Relaxed structures: Pmc21 AlGaN2(100) [wurtzite (11-20)] on P4/nmm BiOF(001)

1 cell of AlGaN2(100) on 2 of BiOF(001), with [010] along [110]; the film is strained by +3.6% and −3.0% in the plane and +0.3% along its normal. The learned potential PET-MAD placed the film on the substrate, for up to three pairs of terminations. DFT then relaxed up to 6 Å on each side of the interface, with the rest of the substrate held and the rest of the film rigid, and the same atoms of each slab alone.

The interface (12 Al, 12 Bi, 12 F, 12 Ga, 24 N and 12 O atoms), relaxed in r2SCAN+rVV10:
84
Lattice="3.7289 3.7289 0 -3.7289 3.7289 0 0 0 50.4" pbc="T T F"
F -1.728 3.902 7.411
F 2.001 3.902 7.411
Bi -0.102 1.746 8.235
Bi -0.102 5.475 8.235
O 1.844 1.847 9.543
O -0.016 3.707 9.542
O 1.844 5.576 9.543
O -0.016 7.436 9.542
Bi -1.91 3.669 10.831
Bi 1.819 3.669 10.831
F 0.049 1.938 11.704
F 0.049 5.666 11.704
F -1.864 3.729 13.584
F 1.864 3.729 13.584
Bi 0 1.864 14.434
Bi 0 5.593 14.434
O 0 0 15.731
O -1.864 1.864 15.731
O 1.864 1.864 15.731
O 0 3.729 15.731
Bi -1.864 3.729 17.029
Bi 1.864 3.729 17.029
F 0 1.864 17.879
F 0 5.593 17.879
F -1.893 3.683 19.762
F 1.893 3.765 19.762
Bi -0.005 1.84 20.612
Bi 0.023 5.592 20.612
O -1.85 1.853 21.95
O -0.004 3.713 21.872
O -1.853 5.592 21.871
O 0.006 7.439 21.95
Bi -1.827 3.726 23.205
Bi 1.863 3.685 23.205
F 0.246 1.9 24.245
F -0.042 5.341 24.245
N -1.848 3.02 25.736
N 2.567 3.706 25.736
Al -0.561 1.705 25.853
Al 0.153 6.148 25.853
N 0.58 1.849 27.312
Ga 1.407 3.589 27.271
Ga -1.732 4.18 27.271
N 0.009 5.006 27.312
Al -0.469 1.709 28.887
N -1.848 3.052 28.874
N 2.534 3.706 28.874
Al 0.148 6.056 28.887
Ga 1.4 3.59 30.448
Ga -1.731 4.185 30.448
N 0.567 1.843 30.456
N 0.014 5.021 30.455
Al -0.472 1.706 32.026
N -1.844 3.047 32.025
N 2.534 3.708 32.025
Al 0.148 6.061 32.025
N 0.563 1.837 33.6
Ga 1.395 3.588 33.6
Ga -1.732 4.183 33.6
N 0.01 5.026 33.6
Al -0.472 1.706 35.175
N -1.844 3.047 35.174
N 2.534 3.708 35.175
Al 0.148 6.061 35.175
N 0.563 1.837 36.75
Ga 1.395 3.588 36.75
Ga -1.732 4.183 36.749
N 0.01 5.026 36.749
Al -0.477 1.705 38.319
N -1.849 3.051 38.321
N 2.53 3.703 38.321
Al 0.148 6.061 38.32
N 0.551 1.834 39.897
Ga 1.388 3.582 39.874
Ga -1.728 4.193 39.874
N 0.019 5.031 39.897
Al -0.485 1.685 41.5
N -1.838 3.049 41.478
N 2.534 3.692 41.477
Al 0.169 6.068 41.5
Ga 1.181 3.557 42.837
Ga -1.703 4.401 42.838
N 0.593 1.81 43.009
N 0.043 4.989 43.009

The strained slab of Pmc21 AlGaN2(100) [wurtzite (11-20)] alone (12 Al, 12 Ga and 24 N atoms), relaxed in r2SCAN+rVV10:
48
Lattice="3.7289 3.7289 0 -3.7289 3.7289 0 0 0 30.72" pbc="T T F"
N -1.821 3.021 6.71
N 2.563 3.677 6.71
Al -0.674 1.662 6.917
Al 0.194 6.258 6.917
Ga 1.4 3.567 8.236
Ga -1.711 4.185 8.236
N 0.573 1.834 8.288
N 0.022 5.012 8.287
Al -0.473 1.701 9.88
N -1.841 3.056 9.859
N 2.528 3.697 9.859
Al 0.154 6.058 9.879
N 0.568 1.838 11.442
Ga 1.401 3.586 11.434
Ga -1.729 4.182 11.434
N 0.016 5.018 11.441
Al -0.472 1.704 13.011
N -1.843 3.045 13.011
N 2.534 3.706 13.011
Al 0.148 6.058 13.011
N 0.563 1.834 14.586
Ga 1.395 3.586 14.586
Ga -1.731 4.181 14.586
N 0.01 5.024 14.586
Al -0.472 1.704 16.161
N -1.843 3.045 16.16
N 2.534 3.706 16.161
Al 0.148 6.058 16.16
N 0.563 1.834 17.736
Ga 1.395 3.586 17.735
Ga -1.731 4.181 17.735
N 0.01 5.024 17.735
Al -0.476 1.702 19.305
N -1.848 3.048 19.307
N 2.53 3.7 19.307
Al 0.148 6.058 19.305
N 0.552 1.832 20.883
Ga 1.389 3.579 20.86
Ga -1.728 4.19 20.86
N 0.019 5.028 20.883
Al -0.484 1.683 22.486
N -1.838 3.046 22.464
N 2.534 3.69 22.463
Al 0.169 6.066 22.485
Ga 1.181 3.554 23.822
Ga -1.703 4.399 23.824
N 0.594 1.808 23.995
N 0.043 4.987 23.995

The interface (12 Al, 12 Bi, 12 F, 12 Ga, 24 N and 12 O atoms), relaxed in r2SCAN+rVV10:
84
Lattice="3.7289 3.7289 0 -3.7289 3.7289 0 0 0 50.4" pbc="T T F"
F -1.728 3.902 7.35
F 2.001 3.902 7.35
Bi -0.102 1.746 8.174
Bi -0.102 5.475 8.174
O 1.844 1.847 9.482
O -0.016 3.707 9.481
O 1.844 5.576 9.482
O -0.016 7.436 9.481
Bi -1.91 3.669 10.77
Bi 1.819 3.669 10.77
F 0.049 1.938 11.644
F 0.049 5.666 11.644
F -1.864 3.729 13.524
F 1.864 3.729 13.524
Bi 0 1.864 14.373
Bi 0 5.593 14.373
O 0 0 15.671
O -1.864 1.864 15.671
O 1.864 1.864 15.671
O 0 3.729 15.671
Bi -1.864 3.729 16.968
Bi 1.864 3.729 16.968
F 0 1.864 17.818
F 0 5.593 17.818
F -1.909 3.651 19.701
F 1.93 3.793 19.702
Bi -0.024 1.851 20.559
Bi 0.021 5.618 20.559
O 1.871 1.873 21.831
O -0.005 3.727 21.83
O -1.859 1.868 21.876
O -3.728 3.728 21.876
Bi 1.844 3.703 23.148
Bi -1.837 3.755 23.149
F 0.194 1.912 24.103
F -0.045 5.404 24.102
N -1.863 3.159 25.791
N 2.437 3.731 25.791
Ga -0.61 1.753 25.902
Ga 0.115 6.206 25.903
N 0.664 1.869 27.33
Al 1.373 3.596 27.309
Al -1.728 4.224 27.309
N -0.002 4.933 27.33
Ga -0.487 1.752 28.916
N -1.867 3.192 28.908
N 2.405 3.734 28.908
Ga 0.116 6.083 28.916
N 0.651 1.869 30.482
Al 1.374 3.6 30.481
Al -1.734 4.224 30.48
N 0 4.944 30.482
Ga -0.486 1.755 32.055
N -1.872 3.193 32.055
N 2.41 3.732 32.056
Ga 0.116 6.079 32.055
N 0.652 1.875 33.63
Al 1.375 3.602 33.63
Al -1.734 4.228 33.63
N 0.004 4.943 33.63
Ga -0.486 1.755 35.205
N -1.872 3.193 35.205
N 2.41 3.732 35.205
Ga 0.116 6.079 35.205
N 0.652 1.875 36.779
Al 1.375 3.602 36.78
Al -1.734 4.228 36.779
N 0.004 4.943 36.779
N -1.864 3.185 38.348
N 2.417 3.735 38.347
Ga 0.12 6.082 38.35
Ga -0.483 1.753 38.351
N 0.646 1.868 39.926
Al 1.374 3.601 39.903
Al -1.728 4.229 39.904
N 0.004 4.955 39.926
Ga -0.481 1.737 41.545
N -1.861 3.175 41.496
N 2.426 3.734 41.495
Ga 0.136 6.082 41.545
Al 1.177 3.559 42.855
Al -1.685 4.423 42.857
N 0.692 1.844 43.065
N 0.028 4.913 43.065

The strained slab of Pmc21 AlGaN2(100) [wurtzite (11-20)] alone (12 Al, 12 Ga and 24 N atoms), relaxed in r2SCAN+rVV10:
48
Lattice="3.7289 3.7289 0 -3.7289 3.7289 0 0 0 30.72" pbc="T T F"
N -1.841 3.146 6.722
N 2.451 3.709 6.723
Ga -0.687 1.723 6.882
Ga 0.144 6.284 6.883
Al 1.37 3.58 8.227
Al -1.713 4.227 8.226
N 0.662 1.857 8.251
N 0.011 4.934 8.251
Ga -0.488 1.747 9.848
N -1.861 3.194 9.838
N 2.403 3.728 9.839
Ga 0.121 6.085 9.848
N 0.652 1.866 11.412
Al 1.375 3.597 11.409
Al -1.731 4.223 11.408
N 0.002 4.942 11.412
Ga -0.485 1.753 12.985
N -1.87 3.191 12.985
N 2.412 3.73 12.985
Ga 0.117 6.077 12.985
N 0.654 1.873 14.559
Al 1.377 3.6 14.56
Al -1.732 4.226 14.559
N 0.005 4.941 14.559
Ga -0.485 1.753 16.134
N -1.87 3.191 16.134
N 2.412 3.73 16.135
Ga 0.117 6.077 16.134
N 0.654 1.873 17.709
Al 1.377 3.6 17.709
Al -1.732 4.226 17.709
N 0.005 4.941 17.709
Ga -0.481 1.752 19.281
N -1.862 3.183 19.278
N 2.418 3.733 19.277
Ga 0.122 6.08 19.279
Al 1.375 3.599 20.833
Al -1.727 4.227 20.834
N 0.648 1.866 20.856
N 0.006 4.953 20.856
N -1.859 3.173 22.426
N 2.428 3.732 22.425
Ga -0.479 1.735 22.475
Ga 0.137 6.08 22.474
Al 1.179 3.557 23.785
Al -1.683 4.422 23.786
N 0.693 1.843 23.994
N 0.03 4.911 23.995
